Relaxed point defects in Nb3Si2 (P4/mbm)

Each is one defect in a periodic cell, named by the atoms that it adds and removes. Nearby atoms may have rearranged, and its site needn't be the most stable one. Unless it was free, the lattice is the bulk crystal's, which may come from another functional.

One Nb vacancy (Nb35Si24), relaxed in r2SCAN:
59
Lattice="6.7319 6.7319 0 -6.7319 6.7319 0 0 0 10.5075" pbc="T T T"
Si 0.798 2.406 0
Nb -3.366 3.366 0
Nb 3.366 3.366 0
Si -0.842 4.208 0
Si -4.326 5.933 0
Si 2.524 5.89 0
Nb 0 6.732 0
Si 4.326 7.53 0
Si -2.524 7.574 0
Si 0.842 9.256 0
Si -0.798 11.057 0
Nb 1.156 4.514 1.735
Nb -2.218 5.576 1.735
Nb 2.218 7.888 1.735
Nb -1.156 8.95 1.735
Nb -1.174 2.23 1.758
Nb 4.502 5.558 1.758
Nb -4.502 7.906 1.758
Nb 1.174 11.234 1.758
Nb 0 0 3.547
Si 0.847 2.506 3.497
Nb -3.366 3.366 3.491
Nb 3.366 3.366 3.491
Si -0.856 4.224 3.492
Si -4.226 5.885 3.497
Si 2.508 5.876 3.492
Nb 0 6.732 3.492
Si -2.508 7.588 3.492
Si 4.226 7.579 3.497
Si 0.856 9.24 3.492
Si -0.847 10.958 3.497
Nb -1.164 2.216 5.254
Nb 1.156 4.526 5.254
Nb -2.206 5.575 5.254
Nb 4.516 5.568 5.254
Nb -4.516 7.896 5.254
Nb 2.206 7.888 5.254
Nb -1.156 8.938 5.254
Nb 1.164 11.248 5.254
Nb 0 0 6.961
Si 0.847 2.506 7.01
Nb -3.366 3.366 7.017
Nb 3.366 3.366 7.017
Si -0.856 4.224 7.016
Si -4.226 5.885 7.01
Si 2.508 5.876 7.016
Nb 0 6.732 7.015
Si -2.508 7.588 7.016
Si 4.226 7.579 7.01
Si 0.856 9.24 7.016
Si -0.847 10.958 7.01
Nb -1.174 2.23 8.749
Nb 4.502 5.558 8.749
Nb -4.502 7.906 8.749
Nb 1.174 11.234 8.749
Nb 1.156 4.514 8.772
Nb -2.218 5.576 8.772
Nb 2.218 7.888 8.772
Nb -1.156 8.95 8.772

One Si vacancy (Nb36Si23), relaxed in r2SCAN:
59
Lattice="6.7319 6.7319 0 -6.7319 6.7319 0 0 0 10.5075" pbc="T T T"
Nb -0.015 0.013 0
Si 0.863 2.521 0
Nb -3.353 3.351 0
Nb 3.348 3.421 0
Si -0.845 4.229 0
Si -4.22 5.878 0
Nb 0.055 6.713 0
Si 4.107 7.473 0
Si -2.5 7.597 0
Si 0.862 9.237 0
Si -0.861 10.959 0
Nb -1.176 2.19 1.728
Nb 1.138 4.503 1.743
Nb -2.212 5.589 1.742
Nb -4.509 7.886 1.742
Nb -1.156 8.942 1.744
Nb 1.161 11.259 1.745
Nb 4.559 5.565 1.76
Nb 2.199 7.925 1.76
Si 2.512 5.878 3.443
Si 0.855 2.52 3.489
Nb 3.369 3.375 3.492
Si -0.846 4.22 3.489
Si -4.222 5.876 3.498
Nb 0.009 6.735 3.492
Nb 6.72 6.737 3.49
Si -2.509 7.589 3.501
Si 4.218 7.584 3.508
Si 0.859 9.251 3.504
Nb 3.371 10.086 3.49
Si -0.847 10.957 3.504
Nb -1.151 2.215 5.254
Nb 1.167 4.533 5.254
Nb -2.205 5.576 5.254
Nb 4.505 5.569 5.254
Nb -4.522 7.893 5.254
Nb 2.203 7.871 5.254
Nb -1.156 8.942 5.254
Nb 1.157 11.254 5.254
Si 0.855 2.52 7.019
Nb 3.369 3.375 7.016
Si -0.846 4.22 7.019
Si -4.222 5.876 7.009
Nb 0.009 6.735 7.016
Nb 6.72 6.737 7.018
Si -2.509 7.589 7.007
Si 4.218 7.584 7
Si 0.859 9.251 7.004
Nb 3.371 10.086 7.018
Si -0.847 10.957 7.004
Si 2.512 5.878 7.064
Nb 4.559 5.565 8.747
Nb 2.199 7.925 8.747
Nb -1.176 2.19 8.779
Nb 1.138 4.503 8.764
Nb -2.212 5.589 8.765
Nb -4.509 7.886 8.765
Nb -1.156 8.942 8.763
Nb 1.161 11.259 8.762
